Relaxed structures: Pm-3m TiTc(100) on Pnma BiF3(010)

6 cells of TiTc(100) on 2 of BiF3(010), with [011] along [001]; the film is strained by +3.5% and +0.1% in the plane and −1.1% along its normal. The learned potential PET-MAD placed the film on the substrate, for up to three pairs of terminations. DFT then relaxed up to 6 Å on each side of the interface, with the rest of the substrate held and the rest of the film rigid, and the same atoms of each slab alone.

The interface (24 Bi, 72 F, 24 Tc and 24 Ti atoms), relaxed in r2SCAN+rVV10:
144
Lattice="4.3694 0 0 0 13.5612 0 0 0 46.08" pbc="T T F"
F 3.867 1.042 6.504
F 2.676 4.439 6.506
F 3.867 7.823 6.504
F 2.676 11.219 6.506
F 1.877 0.024 7.847
Bi 2.583 2.595 7.791
F 0.305 3.409 7.842
Bi 3.962 5.985 7.785
F 1.877 6.805 7.847
Bi 2.583 9.376 7.791
F 0.305 10.19 7.842
Bi 3.962 12.766 7.785
F 3.914 1.081 9.13
F 2.639 4.474 9.128
F 3.914 7.862 9.13
F 2.639 11.254 9.128
F 1.773 2.291 10.098
F 0.413 5.68 10.103
F 1.773 9.072 10.098
F 0.413 12.46 10.103
Bi 0.294 0.844 11.401
F 4.074 3.293 11.408
Bi 1.883 4.236 11.403
F 2.485 6.684 11.409
Bi 0.294 7.625 11.401
F 4.074 10.074 11.408
Bi 1.883 11.017 11.403
F 2.485 13.465 11.409
F 1.758 2.28 12.717
F 0.427 5.67 12.717
F 1.758 9.06 12.717
F 0.427 12.45 12.717
F 3.943 1.111 13.689
F 2.611 4.501 13.689
F 3.943 7.891 13.689
F 2.611 11.282 13.689
F 1.885 0.097 14.989
Bi 2.48 2.506 14.989
F 0.3 3.488 14.989
Bi 4.074 5.897 14.989
F 1.885 6.878 14.989
Bi 2.48 9.287 14.989
F 0.3 10.268 14.989
Bi 4.074 12.677 14.989
F 3.943 1.111 16.29
F 2.611 4.501 16.29
F 3.943 7.891 16.29
F 2.611 11.282 16.29
F 1.758 2.28 17.262
F 0.427 5.67 17.262
F 1.758 9.06 17.262
F 0.427 12.45 17.262
Bi 0.295 0.884 18.562
F 4.069 3.293 18.562
Bi 1.89 4.274 18.562
F 2.485 6.683 18.562
Bi 0.295 7.664 18.562
F 4.069 10.074 18.562
Bi 1.89 11.055 18.562
F 2.485 13.464 18.562
F 1.758 2.28 19.863
F 0.427 5.67 19.863
F 1.758 9.06 19.863
F 0.427 12.45 19.863
F 3.943 1.111 20.835
F 2.611 4.501 20.835
F 3.943 7.891 20.835
F 2.611 11.282 20.835
Bi 2.542 2.554 22.045
F 1.986 0.116 22.092
F 1.881 6.891 22.098
Bi 3.938 12.586 22.107
F 0.303 3.433 22.163
Bi 4.175 6.021 22.197
Bi 2.426 9.237 22.285
F 0.118 10.247 22.288
F 2.536 4.611 23.332
F 2.329 11.383 23.32
F 4.166 1.079 23.41
F 3.906 7.885 23.379
F 0.45 5.68 24.54
F 1.843 9.163 24.535
F 2.331 2.418 24.618
F 4.105 12.356 24.783
F 1.843 0.119 25.335
F 0.182 3.282 25.404
Bi 1.975 4.441 25.501
Bi 4.003 0.871 25.57
Bi 1.755 10.973 25.8
Bi 3.969 9.28 27.255
F 0.8 4.593 27.537
F 2.945 3.271 27.628
F 0.786 12.526 27.58
F 0.788 1.625 27.697
F 2.972 5.992 27.656
F 3.002 13.345 27.691
Ti 1.71 0.392 29.09
Ti 4.134 2.734 29.107
Ti 1.967 4.816 29.089
Ti 3.891 6.949 29.12
Ti 3.947 11.965 29.07
Ti 1.799 9.454 29.228
Tc 1.818 7.162 30.539
Tc 3.991 9.445 30.497
Tc 3.969 0.423 30.609
Tc 1.863 2.636 30.614
Tc 4.06 4.891 30.625
Tc 1.789 11.698 30.56
Ti 1.815 0.365 32.138
Ti 4.01 2.642 32.14
Ti 1.829 4.919 32.143
Ti 3.999 7.196 32.118
Ti 1.815 9.424 32.118
Ti 3.998 11.653 32.108
Tc 4.016 0.35 33.645
Tc 1.824 7.152 33.638
Tc 4.006 9.409 33.619
Tc 1.824 11.677 33.636
Tc 1.814 2.639 33.654
Tc 3.992 4.898 33.653
Ti 1.823 0.362 35.149
Ti 4.008 2.622 35.149
Ti 1.823 4.882 35.149
Ti 4.008 7.142 35.149
Ti 1.823 9.402 35.149
Ti 4.008 11.663 35.149
Tc 4.012 0.364 36.7
Tc 1.827 2.624 36.7
Tc 4.012 4.885 36.7
Tc 1.827 7.145 36.7
Tc 4.012 9.405 36.7
Tc 1.827 11.665 36.7
Ti 1.828 0.365 38.238
Ti 4.013 2.625 38.238
Ti 1.828 4.885 38.238
Ti 4.013 7.146 38.238
Ti 1.828 9.406 38.238
Ti 4.013 11.666 38.238
Tc 4.013 0.368 39.524
Tc 1.828 2.628 39.524
Tc 4.013 4.888 39.524
Tc 1.828 7.149 39.524
Tc 4.013 9.409 39.524
Tc 1.828 11.669 39.524

The strained slab of Pm-3m TiTc(100) alone (24 Tc and 24 Ti atoms), relaxed in r2SCAN+rVV10:
48
Lattice="4.3694 0 0 0 13.5612 0 0 0 24" pbc="T T F"
Ti 3.921 2.15 6.833
Ti 1.736 4.411 6.833
Ti 3.921 6.671 6.833
Ti 1.736 8.931 6.833
Ti 3.921 11.191 6.833
Ti 1.736 13.451 6.833
Tc 1.735 2.152 8.123
Tc 3.92 4.412 8.123
Tc 1.735 6.672 8.123
Tc 3.92 8.932 8.123
Tc 1.735 11.192 8.123
Tc 3.92 13.453 8.123
Ti 3.92 2.152 9.765
Ti 1.735 4.412 9.765
Ti 3.92 6.672 9.765
Ti 1.735 8.933 9.765
Ti 3.92 11.193 9.765
Ti 1.735 13.453 9.765
Tc 1.734 2.153 11.247
Tc 3.919 4.413 11.247
Tc 1.734 6.673 11.247
Tc 3.919 8.933 11.247
Tc 1.734 11.194 11.247
Tc 3.919 13.454 11.247
Ti 3.918 2.153 12.762
Ti 1.734 4.413 12.762
Ti 3.918 6.674 12.762
Ti 1.734 8.934 12.762
Ti 3.918 11.194 12.762
Ti 1.734 13.454 12.762
Tc 1.738 2.156 14.313
Tc 3.922 4.416 14.313
Tc 1.738 6.676 14.313
Tc 3.922 8.936 14.313
Tc 1.738 11.196 14.313
Tc 3.922 13.457 14.313
Ti 3.924 2.156 15.851
Ti 1.739 4.417 15.851
Ti 3.924 6.677 15.851
Ti 1.739 8.937 15.851
Ti 3.924 11.197 15.851
Ti 1.739 13.457 15.851
Tc 1.739 2.16 17.137
Tc 3.923 4.42 17.137
Tc 1.739 6.68 17.137
Tc 3.923 8.94 17.137
Tc 1.739 11.2 17.137
Tc 3.923 13.46 17.137

The interface (24 Bi, 72 F, 24 Tc and 24 Ti atoms), relaxed in r2SCAN+rVV10:
144
Lattice="4.3694 0 0 0 13.5612 0 0 0 48" pbc="T T F"
F 3.867 1.042 7.37
F 2.676 4.439 7.372
F 3.867 7.823 7.37
F 2.676 11.219 7.372
F 1.877 0.024 8.713
Bi 2.583 2.595 8.657
F 0.305 3.409 8.709
Bi 3.962 5.985 8.651
F 1.877 6.805 8.713
Bi 2.583 9.376 8.657
F 0.305 10.19 8.709
Bi 3.962 12.766 8.651
F 3.914 1.081 9.996
F 2.639 4.474 9.994
F 3.914 7.862 9.996
F 2.639 11.254 9.994
F 1.773 2.291 10.964
F 0.413 5.68 10.969
F 1.773 9.072 10.964
F 0.413 12.46 10.969
Bi 0.294 0.844 12.267
F 4.074 3.293 12.274
Bi 1.883 4.236 12.269
F 2.485 6.684 12.275
Bi 0.294 7.625 12.267
F 4.074 10.074 12.274
Bi 1.883 11.017 12.269
F 2.485 13.465 12.275
F 1.758 2.28 13.583
F 0.427 5.67 13.583
F 1.758 9.06 13.583
F 0.427 12.45 13.583
F 3.943 1.111 14.555
F 2.611 4.501 14.555
F 3.943 7.891 14.555
F 2.611 11.282 14.555
F 1.885 0.097 15.855
Bi 2.48 2.506 15.855
F 0.3 3.488 15.855
Bi 4.074 5.897 15.855
F 1.885 6.878 15.855
Bi 2.48 9.287 15.855
F 0.3 10.268 15.855
Bi 4.074 12.677 15.855
F 3.943 1.111 17.156
F 2.611 4.501 17.156
F 3.943 7.891 17.156
F 2.611 11.282 17.156
F 1.758 2.28 18.128
F 0.427 5.67 18.128
F 1.758 9.06 18.128
F 0.427 12.45 18.128
Bi 0.295 0.884 19.428
F 4.069 3.293 19.428
Bi 1.89 4.274 19.428
F 2.485 6.683 19.428
Bi 0.295 7.664 19.428
F 4.069 10.074 19.428
Bi 1.89 11.055 19.428
F 2.485 13.464 19.428
F 1.758 2.28 20.729
F 0.427 5.67 20.729
F 1.758 9.06 20.729
F 0.427 12.45 20.729
F 3.943 1.111 21.701
F 2.611 4.501 21.701
F 3.943 7.891 21.701
F 2.611 11.282 21.701
Bi 2.509 9.352 22.938
F 1.905 0.068 22.968
Bi 4.012 5.873 22.956
F 1.915 6.889 22.966
F 0.326 10.237 22.986
Bi 2.532 2.421 23.075
F 0.216 3.481 23.081
Bi 4.181 12.755 23.088
F 3.93 1.076 24.241
F 2.539 4.542 24.32
F 4.018 7.956 24.292
F 2.6 11.307 24.31
F 0.295 5.704 25.337
F 1.762 9.104 25.343
F 0.52 12.406 25.33
F 1.812 2.336 25.38
Bi 1.835 4.16 26.451
F 2.354 6.769 26.478
Bi 0.301 7.662 26.455
Bi 1.811 11.118 26.501
F 4.2 10.157 26.647
F 4.037 3.501 26.695
F 1.794 8.889 28.011
F 0.183 5.998 28.072
F 0.812 12.52 28.074
Bi 3.372 0.664 28.229
F 1.893 2.817 28.334
F 2.986 11.295 28.854
Tc 0.264 5.841 30.123
Tc 1.695 8.741 30.109
Tc 1.837 12.817 30.101
Tc 1.73 3.923 30.216
Tc 0 10.413 30.198
Tc 0.29 1.802 30.259
Ti 4.262 12.92 31.629
Ti 2.208 1.534 31.673
Ti 2.122 6.182 31.671
Ti 4.208 8.36 31.693
Ti 2.098 10.666 31.745
Ti 4.164 3.899 31.788
Tc 4.279 6.136 33.15
Tc 2.094 12.914 33.149
Tc 4.304 1.591 33.176
Tc 2.047 3.873 33.181
Tc 2.05 8.394 33.157
Tc 4.274 10.65 33.166
Ti 2.089 1.599 34.7
Ti 4.259 3.869 34.726
Ti 2.084 6.134 34.701
Ti 4.258 8.392 34.707
Ti 2.093 10.649 34.714
Ti 4.278 12.897 34.694
Tc 4.272 1.607 36.238
Tc 2.088 3.867 36.238
Tc 4.272 6.128 36.238
Tc 2.088 8.388 36.238
Tc 4.272 10.648 36.238
Tc 2.088 12.908 36.238
Ti 2.09 1.608 37.71
Ti 4.275 3.869 37.71
Ti 2.09 6.129 37.71
Ti 4.275 8.389 37.71
Ti 2.09 10.649 37.71
Ti 4.275 12.909 37.71
Tc 4.274 1.606 39.351
Tc 2.089 3.866 39.351
Tc 4.274 6.126 39.351
Tc 2.089 8.387 39.351
Tc 4.274 10.647 39.351
Tc 2.089 12.907 39.351
Ti 2.091 1.603 40.61
Ti 4.276 3.863 40.61
Ti 2.091 6.124 40.61
Ti 4.276 8.384 40.61
Ti 2.091 10.644 40.61
Ti 4.276 12.904 40.61

The strained slab of Pm-3m TiTc(100) alone (24 Tc and 24 Ti atoms), relaxed in r2SCAN+rVV10:
48
Lattice="4.3694 0 0 0 13.5612 0 0 0 24" pbc="T T F"
Tc 4.353 1.228 6.862
Tc 2.157 4.317 6.862
Tc 4.337 5.748 6.862
Tc 2.161 8.841 6.862
Tc 4.338 10.272 6.862
Tc 2.144 13.36 6.862
Ti 2.157 1.688 8.358
Ti 4.344 3.86 8.357
Ti 2.156 6.207 8.358
Ti 4.342 8.382 8.358
Ti 2.153 10.729 8.357
Ti 4.339 12.901 8.358
Tc 4.343 1.624 9.82
Tc 2.158 3.923 9.82
Tc 4.341 6.145 9.82
Tc 2.157 8.444 9.82
Tc 4.339 10.666 9.82
Tc 2.154 12.964 9.82
Ti 2.157 1.65 11.359
Ti 4.342 3.898 11.359
Ti 2.157 6.17 11.359
Ti 4.34 8.419 11.359
Ti 2.155 10.691 11.359
Ti 4.34 12.939 11.359
Tc 4.342 1.645 12.885
Tc 2.157 3.905 12.885
Tc 4.342 6.165 12.885
Tc 2.157 8.425 12.885
Tc 4.342 10.685 12.885
Tc 2.157 12.946 12.885
Ti 2.16 1.646 14.357
Ti 4.344 3.906 14.357
Ti 2.16 6.166 14.357
Ti 4.344 8.426 14.357
Ti 2.16 10.687 14.357
Ti 4.344 12.947 14.357
Tc 4.343 1.643 15.998
Tc 2.159 3.904 15.998
Tc 4.343 6.164 15.998
Tc 2.159 8.424 15.998
Tc 4.343 10.684 15.998
Tc 2.159 12.944 15.998
Ti 2.161 1.641 17.257
Ti 4.346 3.901 17.257
Ti 2.161 6.161 17.257
Ti 4.346 8.421 17.257
Ti 2.161 10.681 17.257
Ti 4.346 12.942 17.257
